Relaxed surfaces of K4HfS4 (P42/nmc)

Miller indices refer to the conventional cell with roughly a = 8.8 Å, c = 7.2 Å. A slab's termination, or an adsorbate's site, needn't be the most stable one. Unless it was free, the lattice is the bulk crystal's, which may come from another functional.

A (001) slab (4 Hf, 16 K and 16 S atoms), relaxed in r2SCAN+rVV10:
36
Lattice="8.7842 0 0 0 8.7842 0 0 0 29.0471" pbc="T T F"
S 2.196 4.551 8.008
S 2.196 8.626 8.008
K 0.35 2.196 8.194
K 4.042 2.196 8.194
Hf 2.196 6.588 9.21
K 6.588 4.776 10.428
K 6.588 8.4 10.428
S 0.302 6.588 10.715
S 4.09 6.588 10.715
S 4.694 2.196 11.253
S 8.482 2.196 11.253
K 2.196 0.248 11.722
K 2.196 4.144 11.722
Hf 6.588 2.196 12.692
K 4.601 6.588 13.773
K 8.576 6.588 13.773
S 6.588 0.255 14.072
S 6.588 4.137 14.072
S 2.196 4.647 14.975
S 2.196 8.529 14.975
K 0.208 2.196 15.274
K 4.184 2.196 15.274
Hf 2.196 6.588 16.355
K 6.588 4.64 17.325
K 6.588 8.536 17.325
S 0.302 6.588 17.794
S 4.09 6.588 17.794
S 4.695 2.196 18.332
S 8.482 2.196 18.332
K 2.196 0.384 18.62
K 2.196 4.008 18.62
Hf 6.588 2.196 19.837
K 4.742 6.588 20.853
K 8.435 6.588 20.853
S 6.588 0.159 21.039
S 6.588 4.233 21.039

A (110) slab (4 Hf, 16 K and 16 S atoms), relaxed in r2SCAN+rVV10:
36
Lattice="7.1192 0 0 0 12.4227 0 0 0 25.2269" pbc="T T F"
K 6.321 1.199 7.865
K 4.358 5.012 7.865
K 0.798 7.411 7.865
K 2.761 11.224 7.865
S 3.28 1.866 8.115
S 0.28 4.345 8.115
S 3.839 8.078 8.115
S 6.839 10.556 8.115
Hf 1.78 3.106 9.477
Hf 5.339 9.317 9.477
S 0.45 1.668 10.848
S 3.11 4.544 10.848
S 6.669 7.879 10.848
S 4.009 10.755 10.848
K 4.368 1.439 11.25
K 6.31 4.772 11.25
K 2.751 7.65 11.25
K 0.809 10.984 11.25
K 0.809 1.439 13.977
K 2.751 4.772 13.977
K 6.31 7.65 13.977
K 4.368 10.984 13.977
S 4.009 1.668 14.379
S 6.669 4.544 14.379
S 3.11 7.879 14.379
S 0.45 10.755 14.379
Hf 5.339 3.106 15.749
Hf 1.78 9.317 15.749
S 6.839 1.866 17.111
S 3.839 4.345 17.111
S 0.28 8.078 17.111
S 3.28 10.556 17.111
K 2.761 1.199 17.362
K 0.798 5.012 17.362
K 4.358 7.411 17.362
K 6.321 11.224 17.362

A (112) slab (8 Hf, 32 K and 32 S atoms), relaxed in r2SCAN+rVV10 with the first 28 atoms held:
72
Lattice="12.4227 0 0 0 14.3181 0 0 0 28.615" pbc="T T F"
S 10.678 2.546 12.222
S 7.956 9.705 12.222
K 1.378 6.406 12.745
K 4.833 13.565 12.745
K 1.378 2.444 12.782
Hf 9.317 4.425 12.763
K 4.833 9.603 12.782
Hf 9.317 11.584 12.763
S 10.678 6.304 13.305
S 7.956 13.463 13.305
S 4.467 6.677 13.957
S 1.745 13.836 13.957
K 11.045 0.053 14.152
K 7.589 7.212 14.152
K 4.833 3.408 14.463
K 1.378 10.567 14.463
S 7.956 3.942 14.658
S 10.678 11.101 14.658
S 1.745 4.316 15.31
S 4.467 11.475 15.31
K 7.589 1.017 15.833
K 11.045 8.176 15.833
K 11.045 4.214 15.87
Hf 3.106 6.195 15.852
K 7.589 11.373 15.87
Hf 3.106 13.354 15.852
S 4.467 0.914 16.393
S 1.745 8.074 16.393
K 3.119 6.669 7.741
K 3.092 13.828 7.741
S 4.243 2.533 7.756
S 1.968 9.693 7.756
S 1.093 1.185 9.614
S 5.119 8.344 9.614
Hf 2.986 2.681 9.696
K 11.647 4.029 9.693
Hf 3.226 9.84 9.696
K 6.987 11.188 9.693
K 10.638 0.466 9.93
K 7.996 7.625 9.93
S 2.069 4.888 10.078
S 4.143 12.047 10.078
S 8.108 4.791 10.755
S 10.526 11.95 10.755
K 5.007 5.449 11.087
K 1.204 12.608 11.087
K 7.322 1.799 11.47
K 11.312 8.958 11.47
S 4.331 2.236 11.66
S 1.88 9.395 11.66
S 10.543 1.224 16.955
S 8.091 8.383 16.955
K 1.111 1.661 17.145
K 5.1 8.82 17.145
K 7.416 5.171 17.528
K 11.219 12.33 17.528
S 4.315 5.829 17.86
S 1.896 12.988 17.86
S 10.354 5.731 18.537
S 8.28 12.89 18.537
K 4.427 2.995 18.685
K 1.785 10.154 18.685
Hf 9.197 0.779 18.919
K 0.776 6.59 18.922
Hf 9.437 7.938 18.919
K 5.436 13.749 18.922
S 7.304 2.275 19.001
S 11.33 9.435 19.001
S 10.455 0.927 20.859
K 9.303 3.95 20.874
S 8.18 8.086 20.859
K 9.331 11.109 20.874

A (101) slab (4 Hf, 16 K and 16 S atoms), relaxed in r2SCAN+rVV10 with the first 12 atoms held:
36
Lattice="8.7842 0 0 0 11.3069 0 0 0 25.696" pbc="T T F"
S 0.272 10.435 11.173
S 4.121 10.435 11.173
K 0.247 5.528 12.095
K 4.145 5.528 12.095
K 6.588 8.647 12.062
S 6.588 3.286 12.385
S 2.196 3.337 13.311
K 4.639 1.095 13.601
K 8.537 1.095 13.601
K 2.196 9.283 13.634
S 4.664 7.496 14.523
S 8.513 7.496 14.523
S 2.196 9.844 7.797
K 2.196 4.619 8.226
K 4.513 7.771 8.283
K 8.663 7.771 8.283
S 4.64 3.169 9.07
S 8.536 3.169 9.07
K 6.588 0.617 9.667
S 6.588 6.43 10.027
Hf 6.588 4.025 10.092
Hf 2.196 9.497 10.113
S 2.196 7.086 10.274
K 2.196 1.744 10.514
K 6.588 4.879 15.182
S 6.588 10.844 15.422
Hf 2.196 2.599 15.604
Hf 6.588 8.434 15.583
S 2.196 0.193 15.669
K 2.196 6.006 16.029
S 0.248 3.454 16.626
S 4.144 3.454 16.626
K 0.121 10.159 17.413
K 4.271 10.159 17.413
K 6.588 2.004 17.47
S 6.588 8.086 17.899

A (111) slab (6 Hf, 24 K and 24 S atoms), relaxed in r2SCAN+rVV10 with the first 28 atoms held:
54
Lattice="11.3069 0 0 4.4825 10.3804 0 0 0 31.158" pbc="T T F"
Hf 7.41 1.155 12.069
S 8.294 3.364 12.171
S 12.452 6.098 12.46
K 10.261 8.395 12.47
K 6.506 5.926 12.733
K 2.66 0.1 13.744
K 14.694 8.011 14.008
S 12.503 10.308 14.017
S 12.179 2.662 14.307
Hf 13.063 4.871 14.409
S 4.136 4.807 14.511
K 9.534 4.619 14.81
S 8.294 7.541 14.801
K 5.779 2.15 15.074
K 10.212 0.929 16.084
K 10.939 8.841 16.348
S 12.179 5.919 16.357
S 5.031 8.653 16.647
Hf 7.41 8.588 16.749
S 3.811 0.418 16.851
S 7.97 3.151 17.141
K 5.779 5.448 17.15
K 2.024 2.979 17.414
K 13.967 7.533 18.424
K 10.212 5.064 18.688
S 8.021 7.361 18.698
S 12.179 10.095 18.987
Hf 8.581 1.924 19.089
S 6.182 9.722 8.416
K 9.289 10.037 9.144
K 7.153 3.925 9.27
S 4.903 5.907 9.422
Hf 6.273 7.858 9.834
S 8.034 0.198 9.981
S 8.532 7.069 10.148
K 13.91 7.824 10.205
K 11.144 0.8 10.521
K 10.456 4.83 10.719
K 3.61 3.928 11.492
S 5.359 8.707 11.879
S 5.021 1.211 11.973
S 10.97 1.869 19.185
S 3.807 4.753 19.279
K 5.556 9.532 19.666
K 10.017 8.63 20.439
K 4.847 2.279 20.637
K 6.564 5.635 20.953
S 11.941 6.391 21.01
S 7.957 2.881 21.177
Hf 2.893 5.602 21.324
S 4.264 7.552 21.736
K 13.32 9.534 21.888
K 11.184 3.423 22.014
S 2.984 3.738 22.742

A (221) slab (8 Hf, 32 K and 32 S atoms), relaxed in r2SCAN+rVV10 with the first 32 atoms held:
72
Lattice="12.4227 0 0 6.2114 15.5343 0 0 0 29.1406" pbc="T T F"
S 14.168 11.456 12.05
K 7.589 4.094 12.208
Hf 9.317 8.936 12.435
K 7.589 13.778 12.663
S 14.168 6.416 12.821
K 11.045 5.871 12.983
S 7.956 7.105 13.121
S 16.889 14.03 13.173
K 13.801 15.264 13.311
S 10.678 14.718 13.473
K 4.833 7.357 13.631
Hf 15.528 12.198 13.859
K 11.045 1.506 14.086
S 10.678 9.679 14.244
K 13.801 9.133 14.406
S 4.467 10.367 14.545
S 1.745 1.758 14.596
K 4.833 2.992 14.734
S 7.956 2.447 14.897
K 7.589 10.619 15.055
Hf 9.317 15.461 15.282
K 13.801 4.769 15.509
S 14.168 12.941 15.667
K 11.045 12.396 15.83
S 10.678 5.021 16.019
S 7.956 13.63 15.968
K 7.589 6.255 16.157
S 4.467 5.709 16.32
K 17.256 13.882 16.478
Hf 9.317 3.189 16.705
K 11.045 8.031 16.932
S 4.467 0.67 17.091
S 10.74 0.994 8.537
K 5.233 4.305 8.551
S 8.303 4.352 8.706
S 1.938 4.752 9.147
K 11.255 5.421 9.079
Hf 9.212 2.353 9.703
K 7.552 7.182 9.861
K 15.626 14.177 10.136
K 13.023 2.21 10.214
S 4.388 7.507 10.262
S 7.42 0.988 10.539
K 13.69 8.662 10.527
S 10.623 8.183 10.599
Hf 3.091 5.634 11.02
K 4.507 1.133 11.115
K 5.058 10.3 11.403
S 10.526 3.232 11.518
S 4.623 4.011 11.809
S 8.059 10.859 11.755
K 11.146 11.907 11.947
K 7.488 0.218 17.194
S 14.012 8.115 17.332
S 10.576 1.266 17.386
S 8.108 8.893 17.623
K 1.154 1.825 17.738
K 14.127 10.992 18.025
Hf 3.12 6.491 18.121
S 8.011 3.942 18.541
K 4.944 3.463 18.613
S 11.214 11.137 18.602
S 14.247 4.619 18.879
K 5.611 9.915 18.927
K 9.22 13.483 19.004
K 11.082 4.944 19.28
Hf 9.422 9.772 19.437
S 4.273 7.374 19.994
K 7.379 6.704 20.062
S 10.332 7.774 20.435
K 13.402 7.82 20.589
S 7.894 11.132 20.603

A (211) slab (6 Hf, 24 K and 24 S atoms), relaxed in r2SCAN+rVV10 with the first 20 atoms held:
54
Lattice="11.3069 0 0 2.3418 14.1253 0 0 0 26.8556" pbc="T T F"
S 5.78 6.369 11.42
S 10.211 0.031 11.996
K 4.265 0.284 12.197
S 5.455 11.286 12.174
S 9.938 3.885 12.599
K 10.362 11.992 12.766
K 4.215 8.526 13.133
K 3.537 4.622 13.153
Hf 10.822 1.834 13.428
S 9.614 8.802 13.353
Hf 11.993 8.897 13.428
S 1.894 1.929 13.503
K 7.293 2.205 13.723
K 7.971 6.109 13.702
K 3.488 12.864 14.09
S 1.57 6.846 14.257
K 7.243 10.447 14.659
S 8.394 13.571 14.682
S 12.604 10.7 14.86
S 5.728 4.362 15.435
K 4.396 1.88 7.917
S 6.029 4.732 7.905
S 5.582 10.065 8.6
K 3.825 7.681 8.993
S 5.078 13.856 9.297
S 2.682 4.564 9.816
K 7.906 0.384 9.894
K 8.364 4.485 9.97
Hf 5.059 4.563 10.015
Hf 6.222 11.856 9.951
S 8.593 12.084 10.147
K 2.809 11.732 10.294
K 1.159 1.976 10.4
K 7.79 8.942 10.642
S 5.944 2.528 10.918
S 1.551 9.068 11.238
K 11.855 6.074 11.358
K 10.959 4.657 15.498
S 9.957 1.664 15.618
S 5.564 8.203 15.938
K 3.718 1.789 16.214
K 10.349 8.755 16.456
K 11.041 13.124 16.561
S 5.257 12.772 16.708
Hf 6.448 6.168 16.841
K 3.144 6.247 16.886
Hf 7.627 13 16.905
S 8.826 6.167 17.04
K 3.602 10.348 16.961
S 8.772 11 17.558
K 7.683 3.05 17.863
S 5.926 0.666 18.256
K 7.112 8.851 18.939
S 5.479 5.999 18.951
